Relaxed point defects in AlGa4N5 (Cmc21)

Each is one defect in a periodic cell, named by the atoms that it adds and removes. Nearby atoms may have rearranged, and its site needn't be the most stable one. Unless it was free, the lattice is the bulk crystal's, which may come from another functional.

N in place of one Ga atom (Al8Ga31N41, charge -2), loosely relaxed in r2SCAN+rVV10:
80
Lattice="-7.9034 -2.7364 5.1376 7.9034 2.7364 5.1376 -7.9034 8.2091 0" pbc="T T T"
N 0.031 1.887 1.824
N -3.184 1.807 1.895
N -7.908 4.605 1.864
N -6.372 7.273 1.931
N -4.743 4.541 1.965
N -1.536 4.512 1.976
N -3.172 7.249 1.995
N -9.405 7.293 1.964
Ga -4.746 0.907 2.583
Ga -1.542 0.95 2.556
Ga 1.52 0.902 2.584
Ga -3.148 3.605 2.626
Al 0.002 3.609 2.593
Ga -6.355 3.653 2.588
Al -7.888 6.363 2.617
Ga -4.781 6.372 2.613
Ga -1.565 6.358 2.597
Ga -10.961 6.432 2.721
N -1.474 1.446 4.3
N -7.904 0.848 4.445
N -7.726 6.2 4.398
N -0.031 9.073 4.385
N -6.374 -1.821 4.51
N -4.754 0.882 4.518
N 1.548 0.946 4.543
N -9.422 3.635 4.539
N -6.361 3.612 4.538
N 3.171 3.645 4.531
N -12.622 3.688 4.529
N 0.084 3.691 4.479
N -1.531 6.395 4.548
N 1.562 6.446 4.527
N -3.207 3.66 4.555
N -4.725 6.419 4.554
N -3.158 9.119 4.554
N -10.998 6.439 4.748
Al -7.898 -0.913 5.097
Ga -3.086 1.663 5.147
Ga -6.33 1.793 5.143
Al 0.026 1.894 5.111
Ga -14.263 4.549 5.118
Ga -1.567 4.515 5.122
Al -7.884 4.568 5.119
Ga -4.772 4.568 5.143
Ga 4.766 4.552 5.111
Ga -6.412 7.284 5.119
Al 0 7.317 5.115
Ga -4.766 -0.925 5.202
Ga -9.452 1.799 5.154
Ga 3.161 1.806 5.185
Ga -11.001 4.557 5.2
Ga 1.602 4.606 5.156
Ga -3.142 7.292 5.194
Ga 3.175 7.318 5.159
Ga -1.558 10.023 5.153
N -2.239 -0.704 5.465
N -9.601 7.2 6.948
N -0.005 1.86 7.02
N -7.916 4.569 7.024
N -4.788 -0.938 7.134
N -6.371 1.8 7.1
N -3.179 1.813 7.098
N 3.198 1.787 7.143
N -1.534 4.534 7.091
N 1.536 4.536 7.105
N -4.75 4.57 7.098
N -6.4 7.275 7.091
N -3.152 7.325 7.157
Ga -1.59 0.857 7.632
Al -7.971 6.359 7.576
Ga -4.763 0.899 7.725
Ga 1.559 0.904 7.705
Ga -3.153 3.648 7.692
Al -0.004 3.625 7.693
Ga -6.343 3.65 7.708
Ga -4.769 6.406 7.719
Ga -1.548 6.38 7.718
Ga -11.122 6.348 7.756
N -1.526 0.906 9.614
N -3.154 3.659 9.644

N in place of one Ga atom (Al8Ga31N41, charge -4), loosely relaxed in r2SCAN+rVV10:
80
Lattice="-7.9034 -2.7364 5.1376 7.9034 2.7364 5.1376 -7.9034 8.2091 0" pbc="T T T"
N -9.422 7.233 1.816
N -3.181 1.82 1.934
N -0.004 1.873 1.859
N -7.917 4.535 1.857
N -3.187 7.237 1.938
N -6.36 7.294 1.928
N -1.541 4.519 1.972
N -4.764 4.561 1.953
Ga -1.565 0.823 2.498
Ga 1.551 0.923 2.546
Al -7.911 6.339 2.5
Ga -4.758 0.894 2.564
Ga -3.173 3.642 2.579
Al -0.016 3.589 2.598
Ga -6.356 3.668 2.609
Ga -10.995 6.391 2.593
Ga -4.802 6.398 2.646
Ga -1.578 6.384 2.566
N -7.696 6.091 4.251
N -1.597 1.148 4.375
N -11.171 6.308 4.449
N -6.395 -1.811 4.542
N -7.916 0.877 4.491
N -4.78 0.889 4.504
N 1.531 0.998 4.47
N -12.631 3.617 4.499
N -9.438 3.623 4.537
N 0.008 3.606 4.488
N 3.167 3.638 4.515
N -3.21 3.703 4.517
N -1.534 6.39 4.518
N 1.549 6.353 4.522
N 0.136 8.972 4.527
N -6.363 3.583 4.558
N -4.798 6.42 4.558
N -3.25 9.051 4.557
Ga -1.555 10.019 4.809
Ga -4.703 -0.961 5.113
Al -7.937 -0.916 5.104
Ga -3.205 1.836 5.081
Ga -1.57 4.541 5.134
Ga 4.782 4.53 5.119
Ga -14.205 4.553 5.141
Ga -11.041 4.595 5.118
Al -7.901 4.558 5.108
Ga -4.816 4.612 5.137
Al 0.015 7.252 5.139
Ga 3.136 7.29 5.142
Ga -9.481 1.802 5.153
Ga -6.346 1.775 5.17
Al -0.014 1.796 5.199
Ga 3.133 1.781 5.155
Ga 1.57 4.526 5.157
Ga -3.203 7.257 5.158
Ga -6.813 7.423 5.151
N -1.018 0.219 5.456
N -3.18 1.811 7.024
N -7.895 4.569 7.023
N -4.741 -0.93 7.064
N -6.38 1.762 7.123
N 3.175 1.809 7.084
N 0.11 1.992 7.102
N -4.757 4.539 7.092
N -1.539 4.528 7.1
N 1.543 4.57 7.111
N -6.42 7.292 7.102
N -3.159 7.254 7.089
Ga -1.495 0.771 7.3
Ga -4.727 0.885 7.708
Ga 1.567 0.933 7.74
Ga -6.343 3.615 7.708
Ga -3.149 3.616 7.698
Al 0.015 3.673 7.746
Ga -11.087 6.332 7.72
Ga -4.782 6.404 7.687
Ga -1.573 6.378 7.722
Al -7.88 6.314 7.772
N -9.447 7.164 7.788
N -1.542 0.994 9.631
N -3.178 3.648 9.649

N in place of one Ga atom (Al8Ga31N41, charge +1, atomic moments summing to 0.8 μB), loosely relaxed in r2SCAN+rVV10:
80
Lattice="-7.9034 -2.7364 5.1376 7.9034 2.7364 5.1376 -7.9034 8.2091 0" pbc="T T T"
N -0.009 1.892 1.864
N -7.901 4.595 1.9
N -6.381 7.27 1.931
N -3.181 7.296 1.949
N -3.187 1.782 1.976
N -4.752 4.548 1.951
N -1.546 4.541 1.961
N -9.476 7.26 1.973
Ga 1.571 0.924 2.406
Ga -4.749 0.82 2.599
Ga -1.548 0.909 2.552
Ga -6.342 3.628 2.574
Ga -3.163 3.636 2.567
Al -0.011 3.639 2.569
Ga -11.126 6.434 2.595
Al -7.92 6.362 2.552
Ga -4.773 6.38 2.574
Ga -1.573 6.387 2.576
N -7.929 0.863 4.449
N 1.565 0.944 4.4
N -7.936 6.317 4.45
N -6.491 -1.86 4.48
N -1.487 0.939 4.502
N -6.362 3.585 4.538
N -3.181 3.607 4.516
N -0.001 3.611 4.459
N 3.157 3.631 4.46
N -12.674 3.667 4.5
N -9.499 3.733 4.534
N -4.756 6.37 4.517
N -1.563 6.392 4.534
N 1.527 6.388 4.534
N -0.029 9.035 4.457
N -3.185 9.134 4.453
N -4.62 0.597 4.678
N -11.277 6.656 4.677
Al -7.926 -0.907 5.11
Ga -9.487 1.849 5.142
Al 0.041 1.847 5.097
Ga 3.141 1.809 5.11
Al -7.91 4.549 5.14
Ga -4.764 4.532 5.149
Ga -1.573 4.546 5.142
Ga 1.572 4.542 5.141
Ga 4.732 4.55 5.144
Ga -14.281 4.569 5.105
Ga -6.352 7.306 5.095
Ga -3.17 7.306 5.139
Al -0.013 7.286 5.141
Ga 3.134 7.303 5.142
Ga -1.576 10.017 5.125
N -4.46 -0.754 5.245
Ga -6.357 1.723 5.167
Ga -3.068 1.8 5.174
Ga -11.144 4.602 5.166
Ga -9.424 7.348 5.167
N -4.622 -0.848 6.711
N 3.116 1.786 7.045
N 0.002 1.88 6.99
N -7.91 4.594 7.031
N -6.384 7.273 7.047
N -6.369 1.791 7.096
N -3.127 1.839 7.094
N 1.567 4.506 7.127
N -4.747 4.551 7.089
N -1.534 4.56 7.1
N -9.407 7.292 7.096
N -3.179 7.334 7.114
Ga -1.533 0.927 7.721
Ga 1.529 0.895 7.728
Ga -4.728 0.959 7.657
Ga -6.347 3.648 7.713
Al -0.005 3.63 7.692
Ga -3.146 3.674 7.725
Ga -11.008 6.391 7.652
Al -7.891 6.358 7.703
Ga -4.777 6.395 7.692
Ga -1.577 6.409 7.711
N -1.569 0.923 9.673
N -3.172 3.658 9.669

N in place of one Ga atom (Al8Ga31N41, charge -1, atomic moments summing to 0.7 μB), loosely relaxed in r2SCAN+rVV10:
80
Lattice="-7.9034 -2.7364 5.1376 7.9034 2.7364 5.1376 -7.9034 8.2091 0" pbc="T T T"
N 0.014 1.885 1.841
N -3.164 1.809 1.912
N -7.903 4.614 1.863
N -6.371 7.274 1.934
N -4.743 4.543 1.953
N -1.53 4.521 1.964
N -3.17 7.241 1.998
N -9.397 7.299 1.956
Ga -4.744 0.919 2.579
Ga -1.54 0.943 2.589
Ga 1.516 0.903 2.587
Ga -3.147 3.626 2.591
Al 0.009 3.622 2.573
Ga -6.353 3.653 2.576
Al -7.888 6.367 2.623
Ga -4.784 6.366 2.61
Ga -1.556 6.357 2.596
Ga -10.952 6.451 2.693
N -7.896 0.847 4.447
N -1.482 1.182 4.418
N -7.777 6.236 4.422
N -0.031 9.08 4.365
N -6.359 -1.818 4.516
N -4.738 0.9 4.519
N 1.556 0.946 4.542
N -9.416 3.638 4.531
N -6.353 3.623 4.528
N 3.172 3.649 4.532
N -12.617 3.692 4.528
N -3.18 3.668 4.528
N 0.052 3.651 4.465
N -1.53 6.402 4.547
N 1.553 6.437 4.52
N -4.722 6.415 4.552
N -3.152 9.126 4.551
N -10.945 6.439 4.773
Al -7.899 -0.913 5.102
Ga -9.445 1.802 5.145
Ga -6.329 1.802 5.139
Ga -3.1 1.762 5.125
Al 0.016 1.863 5.114
Ga -14.261 4.547 5.12
Ga -1.556 4.536 5.128
Al -7.881 4.576 5.109
Ga -4.763 4.567 5.139
Ga 1.586 4.591 5.143
Ga 4.771 4.551 5.12
Ga -6.407 7.285 5.113
Al 0.001 7.325 5.111
Ga 3.17 7.311 5.148
Ga -1.549 10.028 5.15
Ga -4.785 -0.899 5.198
Ga 3.16 1.813 5.185
Ga -10.991 4.527 5.209
Ga -3.14 7.295 5.197
N -2.417 -0.73 5.614
N -9.621 7.193 6.889
N 0.009 1.864 7.022
N -7.913 4.566 7.015
N -4.791 -0.938 7.13
N -6.364 1.803 7.096
N -3.176 1.818 7.082
N 3.205 1.796 7.148
N -1.529 4.539 7.09
N 1.538 4.536 7.095
N -4.742 4.571 7.092
N -6.396 7.281 7.086
N -3.148 7.34 7.165
Ga -1.579 0.895 7.623
Al -7.952 6.348 7.557
Ga -4.757 0.905 7.724
Ga 1.567 0.907 7.705
Al 0.002 3.629 7.695
Ga -6.338 3.653 7.701
Ga -3.147 3.653 7.699
Ga -4.765 6.409 7.717
Ga -1.541 6.386 7.714
Ga -11.155 6.318 7.777
N -1.522 0.903 9.599
N -3.151 3.657 9.647

N in place of one Ga atom (Al8Ga31N41, charge -3, atomic moments summing to 0.7 μB), loosely relaxed in r2SCAN+rVV10:
80
Lattice="-7.9034 -2.7364 5.1376 7.9034 2.7364 5.1376 -7.9034 8.2091 0" pbc="T T T"
N -9.422 7.243 1.829
N -3.175 1.807 1.946
N -0.001 1.869 1.862
N -7.912 4.556 1.877
N -3.178 7.241 1.938
N -6.359 7.282 1.94
N -4.765 4.541 1.951
N -1.539 4.521 1.967
Ga -1.552 0.835 2.484
Ga 1.557 0.91 2.543
Al -7.912 6.352 2.541
Ga -4.768 0.889 2.564
Ga -6.361 3.649 2.599
Ga -3.166 3.642 2.567
Al -0.014 3.599 2.576
Ga -11.004 6.39 2.599
Ga -4.781 6.383 2.602
Ga -1.568 6.386 2.563
N -7.745 6.185 4.328
N -1.679 1.113 4.413
N -6.398 -1.823 4.531
N -7.927 0.866 4.473
N -4.813 0.896 4.502
N 1.551 0.947 4.481
N -12.631 3.624 4.51
N -9.434 3.635 4.536
N -6.373 3.608 4.549
N -0.003 3.579 4.47
N 3.162 3.635 4.519
N -3.203 3.704 4.506
N -11.142 6.341 4.471
N -4.762 6.401 4.536
N -1.529 6.386 4.521
N 1.538 6.356 4.523
N 0.123 8.981 4.51
N -3.24 9.055 4.546
Ga -1.553 10.009 4.83
Ga -4.717 -0.958 5.109
Al -7.931 -0.915 5.101
Ga -9.482 1.811 5.147
Ga -3.282 1.866 5.109
Ga -14.215 4.543 5.146
Ga -1.568 4.539 5.137
Ga 1.563 4.528 5.145
Ga 4.771 4.537 5.126
Ga -11.038 4.602 5.118
Al -7.91 4.589 5.113
Ga -4.806 4.587 5.142
Ga -6.498 7.303 5.111
Al 0.014 7.265 5.149
Ga 3.133 7.288 5.14
Ga -6.375 1.788 5.159
Al 0.051 1.799 5.171
Ga 3.148 1.785 5.155
Ga -3.168 7.268 5.166
N -1.128 0.332 5.449
N -3.205 1.824 7.042
N -7.892 4.571 7.024
N -4.749 -0.934 7.063
N -6.382 1.77 7.113
N 3.162 1.803 7.086
N 0.075 1.941 7.065
N -4.756 4.54 7.09
N -1.54 4.523 7.095
N 1.529 4.547 7.097
N -6.384 7.27 7.088
N -3.153 7.254 7.095
Ga -1.548 0.81 7.435
Ga -4.747 0.879 7.711
Ga 1.563 0.902 7.725
Ga -6.347 3.62 7.708
Ga -3.155 3.63 7.709
Al 0.002 3.646 7.727
Ga -11.082 6.339 7.709
Al -7.877 6.321 7.745
Ga -4.763 6.393 7.709
Ga -1.563 6.375 7.725
N -9.443 7.17 7.731
N -1.548 0.992 9.618
N -3.179 3.65 9.655

N in place of one Al atom (Al7Ga32N41, charge +2), loosely relaxed in r2SCAN+rVV10:
80
Lattice="-7.9034 -2.7364 5.1376 7.9034 2.7364 5.1376 -7.9034 8.2091 0" pbc="T T T"
N -0.005 1.872 1.6
N -7.913 4.604 1.903
N -3.167 1.829 1.952
N -1.548 4.541 1.961
N -4.762 4.552 1.96
N -9.446 7.268 1.966
N -6.397 7.271 1.964
N -3.17 7.294 1.963
Ga -1.589 0.897 2.51
Ga 1.578 0.896 2.512
Al 0.001 3.666 2.495
Ga -4.757 0.913 2.571
Ga -6.362 3.636 2.573
Ga -3.168 3.664 2.598
Ga -11.074 6.373 2.58
Al -7.919 6.351 2.592
Ga -4.765 6.388 2.587
Ga -1.569 6.393 2.586
N 0.013 3.572 4.392
N -4.725 0.921 4.514
N -1.52 0.934 4.465
N 1.526 0.941 4.468
N -9.437 3.612 4.534
N -6.403 3.606 4.534
N -12.699 3.712 4.528
N -3.164 3.655 4.538
N 3.227 3.661 4.538
N -7.93 6.315 4.483
N -11.123 6.389 4.53
N -4.763 6.398 4.531
N -1.543 6.393 4.538
N 1.521 6.389 4.537
N -0.012 9.058 4.457
N -3.133 9.177 4.529
N -6.662 -1.643 4.624
N -7.906 0.541 4.559
N -7.908 -0.903 5.108
Ga -3.125 1.823 5.145
Al 0.002 1.832 5.086
Ga 3.145 1.818 5.145
Ga -1.546 4.545 5.137
Ga 1.569 4.542 5.135
Ga -9.486 7.299 5.135
Ga -6.367 7.301 5.138
Al -0.012 7.29 5.148
Ga -4.786 -0.871 5.171
Ga -9.507 1.78 5.175
Ga -6.304 1.775 5.171
Ga -11.064 4.544 5.157
Al -7.918 4.545 5.151
Ga -4.773 4.549 5.15
Ga -14.322 4.552 5.173
Ga 4.781 4.628 5.175
Ga -3.151 7.297 5.152
Ga 3.111 7.316 5.153
Ga -1.51 10.022 5.174
N -0.005 1.866 6.967
N -7.915 4.608 7.04
N -4.749 -0.911 7.089
N -6.352 1.803 7.098
N -3.135 1.811 7.113
N 3.127 1.802 7.112
N -1.51 4.514 7.119
N 1.512 4.512 7.116
N -4.759 4.561 7.094
N -9.443 7.306 7.113
N -6.39 7.307 7.116
N -3.163 7.281 7.097
Ga -4.737 0.921 7.732
Ga -1.514 0.942 7.691
Ga 1.502 0.938 7.692
Al -0.002 3.567 7.686
Ga -6.353 3.659 7.719
Ga -3.161 3.667 7.703
Ga -11.051 6.394 7.716
Al -7.915 6.367 7.701
Ga -4.77 6.401 7.712
Ga -1.561 6.37 7.709
N -3.188 3.682 9.647
N -1.26 1.097 9.76

N in place of one Al atom (Al7Ga32N41, charge -2), loosely relaxed in r2SCAN+rVV10:
80
Lattice="-7.9034 -2.7364 5.1376 7.9034 2.7364 5.1376 -7.9034 8.2091 0" pbc="T T T"
N 0.209 1.813 1.791
N -3.142 1.795 1.915
N -4.754 4.526 1.943
N -1.516 4.501 1.928
N -7.912 4.58 1.903
N -9.437 7.23 1.95
N -6.368 7.236 2.006
N -3.172 7.27 1.969
Ga -1.488 0.902 2.418
Ga -3.149 3.622 2.534
Al 0.041 3.597 2.507
Ga -1.557 6.361 2.543
Ga -4.754 0.911 2.553
Ga 1.655 0.864 2.627
Ga -6.364 3.593 2.618
Al -7.909 6.338 2.587
Ga -4.754 6.346 2.602
Ga -11.069 6.384 2.589
N -7.968 1.445 4.172
N -1.503 0.93 4.44
N -0.009 3.564 4.407
N -4.736 0.92 4.491
N -3.17 3.648 4.471
N 3.132 3.637 4.51
N -12.702 3.687 4.544
N -9.522 3.745 4.549
N -7.896 6.321 4.476
N -11.085 6.424 4.528
N -4.748 6.385 4.545
N -1.539 6.393 4.498
N 1.51 6.404 4.502
N -0.022 9.038 4.47
N -3.186 9.074 4.544
N 1.539 0.907 4.561
N -6.338 3.686 4.554
N -6.414 -1.768 4.718
Ga -6.417 1.672 5.13
Ga -9.487 1.837 5.095
Ga -3.137 1.811 5.088
Al -0.001 1.82 5.129
Al -7.91 4.537 5.122
Ga -4.756 4.541 5.145
Ga -1.576 4.543 5.068
Ga 4.778 4.54 5.098
Ga 1.555 4.551 5.089
Ga -9.461 7.297 5.117
Al -0.016 7.286 5.144
Ga 3.119 7.295 5.137
Ga -1.584 10.031 5.123
Ga -4.771 -0.88 5.199
Ga 3.147 1.809 5.172
Ga -14.321 4.564 5.198
Ga -11.103 4.6 5.162
Ga -6.349 7.281 5.187
Ga -3.152 7.265 5.165
N -7.23 -0.648 5.514
N -3.17 1.815 7.034
N -0.033 1.896 7.017
N -1.594 4.549 6.986
N 1.558 4.53 7.012
N -7.912 4.606 7.021
N -4.684 -0.938 7.129
N -6.355 1.808 7.094
N 3.119 1.793 7.127
N -4.756 4.569 7.093
N -9.423 7.269 7.069
N -3.169 7.28 7.107
N -6.389 7.311 7.155
Al -0.032 3.691 7.624
Ga -4.741 0.906 7.711
Ga -6.35 3.647 7.682
Ga -3.155 3.644 7.681
Ga -1.563 6.345 7.741
Ga -11.012 6.375 7.743
Al -7.913 6.365 7.714
Ga -4.77 6.4 7.737
Ga -1.575 0.919 7.754
Ga 1.465 0.972 7.832
N -1.69 0.816 9.608
N -3.2 3.664 9.63

N in place of one Al atom (Al7Ga32N41, charge -4), loosely relaxed in r2SCAN+rVV10:
80
Lattice="-7.9034 -2.7364 5.1376 7.9034 2.7364 5.1376 -7.9034 8.2091 0" pbc="T T T"
N -1.088 1.688 0.411
N -7.901 4.612 1.883
N -9.419 7.272 1.913
N -6.357 7.27 1.945
N -3.155 7.293 1.938
N -3.299 1.808 1.994
N -1.51 4.447 1.971
N -4.732 4.566 1.953
Ga -1.477 1.025 2.264
Ga -1.557 6.333 2.47
Ga -4.819 0.906 2.636
Ga 1.624 0.892 2.608
Ga -3.16 3.619 2.589
Ga -6.346 3.657 2.594
Ga -11.037 6.424 2.588
Al -7.902 6.385 2.557
Ga -4.743 6.394 2.568
N 0.118 1.93 2.742
Al 0.046 3.705 2.707
N -7.838 1.255 4.207
N -6.244 -1.895 4.438
N -7.878 6.356 4.449
N -1.606 0.907 4.493
N -12.622 3.638 4.527
N 3.053 3.607 4.482
N -6.332 3.742 4.539
N -3.164 3.659 4.523
N -9.451 3.785 4.534
N -11.056 6.433 4.52
N -4.707 6.385 4.513
N -1.53 6.428 4.469
N 1.56 6.448 4.517
N -3.154 9.114 4.497
N 0.015 9.051 4.451
N 1.645 0.842 4.591
N -4.77 0.939 4.563
N -0.02 3.769 4.579
Al 0.012 1.843 4.785
Ga -4.816 -0.925 5.112
Ga -6.381 1.848 5.124
Ga -3.139 1.797 5.127
Ga -14.238 4.597 5.11
Ga -11.029 4.581 5.114
Al -7.923 4.574 5.11
Ga -9.457 7.334 5.114
Ga -3.13 7.302 5.137
Al 0.006 7.306 5.128
Ga 3.209 7.301 5.147
Ga -1.546 10.006 5.106
Ga 3.161 1.801 5.166
Ga 4.616 4.49 5.182
Ga -4.733 4.569 5.154
Ga -1.602 4.61 5.154
Ga 1.565 4.613 5.153
Ga -6.318 7.264 5.164
Ga -9.266 0.917 5.273
N 0.02 1.901 6.891
N -7.899 4.612 7.018
N -4.715 -0.929 7.068
N -6.369 1.843 7.097
N -3.169 1.819 7.073
N 3.17 1.833 7.089
N -4.729 4.572 7.093
N -1.587 4.57 7.066
N 1.557 4.589 7.055
N -6.366 7.245 7.098
N -9.411 7.283 7.092
N -3.152 7.309 7.079
Al 0.002 3.667 7.598
Ga -4.759 0.905 7.684
Ga 1.525 0.937 7.709
Ga -1.494 0.972 7.666
Ga -3.139 3.643 7.728
Ga -6.329 3.681 7.702
Ga -11.027 6.398 7.692
Al -7.898 6.368 7.702
Ga -4.738 6.411 7.733
Ga -1.553 6.367 7.801
N -1.745 0.845 9.595
N -3.194 3.567 9.646

N in place of one Al atom (Al7Ga32N41, charge +1, atomic moments summing to 0.8 μB), loosely relaxed in r2SCAN+rVV10:
80
Lattice="-7.9034 -2.7364 5.1376 7.9034 2.7364 5.1376 -7.9034 8.2091 0" pbc="T T T"
N -3.155 1.814 1.946
N -7.911 4.608 1.902
N -1.528 4.533 1.964
N -4.755 4.552 1.961
N -9.447 7.282 1.964
N -6.39 7.285 1.96
N -3.166 7.289 1.962
N -0.007 1.873 2.1
Ga -4.75 0.916 2.571
Ga -1.559 0.915 2.584
Ga 1.547 0.916 2.585
Ga -6.357 3.641 2.579
Al 0 3.64 2.594
Ga -3.153 3.651 2.582
Ga -11.066 6.383 2.576
Al -7.917 6.368 2.578
Ga -4.768 6.392 2.578
Ga -1.565 6.384 2.578
N -7.91 0.539 4.436
N -6.673 -1.637 4.5
N -4.744 0.915 4.515
N -1.556 0.908 4.542
N 1.559 0.92 4.543
N -9.435 3.604 4.538
N -6.405 3.595 4.54
N -3.162 3.65 4.527
N 0.018 3.622 4.485
N -12.703 3.716 4.527
N 3.232 3.666 4.533
N -7.932 6.31 4.473
N -11.138 6.38 4.526
N -4.757 6.388 4.526
N -1.544 6.406 4.533
N 1.529 6.405 4.533
N -0.01 9.068 4.462
N -3.121 9.188 4.526
N -7.91 -0.911 4.848
Al 0 1.83 5.061
Al -7.917 4.543 5.149
Ga -4.77 4.538 5.145
Ga -1.558 4.561 5.148
Ga -9.501 7.279 5.145
Ga -6.363 7.285 5.144
Ga -3.152 7.31 5.146
Al -0.009 7.301 5.146
Ga -4.825 -0.885 5.161
Ga -9.472 1.748 5.167
Ga -6.345 1.739 5.167
Ga -3.149 1.817 5.153
Ga 3.159 1.825 5.155
Ga -11.065 4.539 5.156
Ga -14.327 4.596 5.161
Ga 1.588 4.563 5.151
Ga 4.817 4.612 5.16
Ga 3.119 7.323 5.154
Ga -1.502 10.066 5.165
N -0.007 1.866 6.94
N -7.912 4.607 7.039
N -4.759 -0.925 7.086
N -6.373 1.795 7.104
N -3.159 1.816 7.107
N 3.142 1.811 7.107
N -1.528 4.53 7.114
N 1.527 4.529 7.114
N -4.756 4.558 7.091
N -9.445 7.283 7.108
N -6.389 7.284 7.109
N -3.164 7.285 7.094
Ga -1.527 0.934 7.632
Ga 1.511 0.932 7.632
Al -0.002 3.581 7.627
Ga -4.752 0.91 7.724
Ga -6.352 3.65 7.713
Ga -3.161 3.662 7.71
Ga -11.059 6.393 7.713
Al -7.915 6.365 7.707
Ga -4.769 6.398 7.712
Ga -1.562 6.378 7.714
N -1.251 1.102 9.639
N -3.181 3.681 9.654

N in place of one Al atom (Al7Ga32N41, charge -1, atomic moments summing to 0.8 μB), loosely relaxed in r2SCAN+rVV10:
80
Lattice="-7.9034 -2.7364 5.1376 7.9034 2.7364 5.1376 -7.9034 8.2091 0" pbc="T T T"
N 0.193 1.801 1.749
N -3.144 1.802 1.914
N -4.751 4.533 1.936
N -1.528 4.511 1.929
N -7.916 4.59 1.895
N -9.442 7.229 1.946
N -6.372 7.233 2.004
N -3.17 7.272 1.961
Ga -1.52 0.883 2.422
Ga -3.149 3.63 2.539
Al 0.031 3.621 2.489
Ga -1.559 6.364 2.549
Ga 1.666 0.844 2.635
Ga -4.758 0.923 2.555
Ga -6.355 3.621 2.578
Al -7.916 6.34 2.588
Ga -4.749 6.349 2.597
Ga -11.075 6.384 2.58
N -7.955 1.155 4.306
N -1.506 0.937 4.429
N -0.01 3.567 4.39
N -4.741 0.926 4.495
N 3.133 3.645 4.51
N -12.699 3.691 4.539
N -9.492 3.71 4.531
N -6.364 3.686 4.525
N -3.174 3.655 4.479
N -7.905 6.328 4.478
N -11.081 6.409 4.52
N -4.759 6.387 4.541
N -1.546 6.392 4.504
N 1.506 6.404 4.507
N -0.031 9.043 4.466
N -3.193 9.083 4.538
N 1.531 0.917 4.553
N -6.457 -1.771 4.746
Ga -9.48 1.816 5.097
Ga -6.393 1.772 5.106
Ga -3.136 1.819 5.092
Al -0.007 1.831 5.124
Ga -4.765 4.545 5.14
Ga -1.57 4.543 5.083
Ga 1.548 4.55 5.096
Ga 4.78 4.548 5.093
Al -7.918 4.554 5.127
Ga -9.464 7.307 5.12
Al -0.024 7.29 5.137
Ga 3.122 7.295 5.13
Ga -1.592 10.04 5.116
Ga -4.73 -0.87 5.191
Ga 3.144 1.82 5.168
Ga -14.326 4.531 5.202
Ga -11.086 4.579 5.155
Ga -6.355 7.289 5.186
Ga -3.158 7.27 5.158
N -7.061 -0.7 5.584
N -3.168 1.82 7.035
N -0.037 1.898 7.01
N 1.537 4.536 7.036
N -7.912 4.611 7.023
N -1.569 4.551 7.017
N -4.691 -0.937 7.123
N -6.356 1.811 7.074
N 3.113 1.802 7.13
N -4.76 4.57 7.085
N -9.429 7.28 7.07
N -3.178 7.284 7.1
N -6.394 7.323 7.159
Ga -4.743 0.916 7.707
Ga -6.352 3.649 7.69
Ga -3.157 3.651 7.681
Al -0.031 3.672 7.668
Ga -11.013 6.376 7.737
Al -7.92 6.37 7.713
Ga -4.777 6.401 7.731
Ga -1.577 6.365 7.719
Ga -1.577 0.925 7.758
Ga 1.46 0.981 7.802
N -1.654 0.844 9.624
N -3.2 3.669 9.625

N in place of one Al atom (Al7Ga32N41, charge -3, atomic moments summing to 0.7 μB), loosely relaxed in r2SCAN+rVV10:
80
Lattice="-7.9034 -2.7364 5.1376 7.9034 2.7364 5.1376 -7.9034 8.2091 0" pbc="T T T"
N -1.58 1.387 0.195
N -7.891 4.592 1.906
N -9.411 7.207 1.916
N -6.362 7.278 1.941
N -1.536 4.549 1.965
N -4.755 4.58 1.97
N -3.156 7.294 1.954
N -3.288 1.899 2.057
Ga -1.533 0.964 2.234
Ga -4.791 0.918 2.646
Ga 1.609 0.912 2.57
N 0.058 1.898 2.556
Ga -6.336 3.633 2.608
Ga -3.154 3.695 2.629
Al 0.013 3.678 2.609
Ga -11.043 6.404 2.585
Al -7.879 6.369 2.566
Ga -4.759 6.409 2.577
Ga -1.554 6.39 2.565
N -7.914 1.049 4.361
N 0.102 8.945 4.436
N -6.244 -1.856 4.458
N -1.6 0.895 4.479
N -12.638 3.679 4.528
N -9.445 3.703 4.549
N -6.349 3.686 4.549
N -0.004 3.733 4.506
N 3.177 3.669 4.521
N -7.864 6.33 4.452
N -11.032 6.4 4.515
N -4.726 6.379 4.52
N -1.529 6.417 4.528
N 1.566 6.388 4.537
N -3.14 9.093 4.503
N -4.759 0.928 4.571
N 1.653 0.892 4.552
N -3.153 3.678 4.561
Al 0.007 1.84 4.787
Ga -4.784 -0.931 5.125
Ga -9.427 1.781 5.125
Ga -6.402 1.776 5.138
Ga -3.134 1.803 5.13
Ga -14.257 4.625 5.104
Ga -11.053 4.583 5.141
Al -7.895 4.571 5.132
Ga -9.444 7.312 5.097
Ga -1.47 9.826 5.12
Ga 3.2 1.83 5.167
Ga -4.755 4.557 5.163
Ga -1.562 4.581 5.177
Ga 1.57 4.555 5.17
Ga -6.317 7.3 5.159
Ga -3.15 7.28 5.151
Al 0.035 7.25 5.152
Ga 3.119 7.363 5.164
Ga 4.589 4.759 5.261
N 0.029 1.905 6.864
N -7.893 4.597 7.024
N -4.7 -0.912 7.084
N -6.358 1.822 7.107
N -3.145 1.835 7.103
N 3.188 1.845 7.092
N -4.75 4.571 7.098
N -1.556 4.562 7.101
N 1.536 4.551 7.097
N -9.396 7.239 7.052
N -6.362 7.271 7.092
N -3.157 7.29 7.092
Ga -1.476 0.926 7.589
Ga -4.739 0.919 7.707
Ga 1.527 0.956 7.721
Al -0.006 3.618 7.693
Ga -6.334 3.651 7.717
Ga -3.151 3.668 7.721
Ga -11.018 6.407 7.695
Al -7.874 6.358 7.697
Ga -4.755 6.409 7.735
Ga -1.556 6.383 7.747
N -1.283 0.555 9.446
N -3.217 3.773 9.648
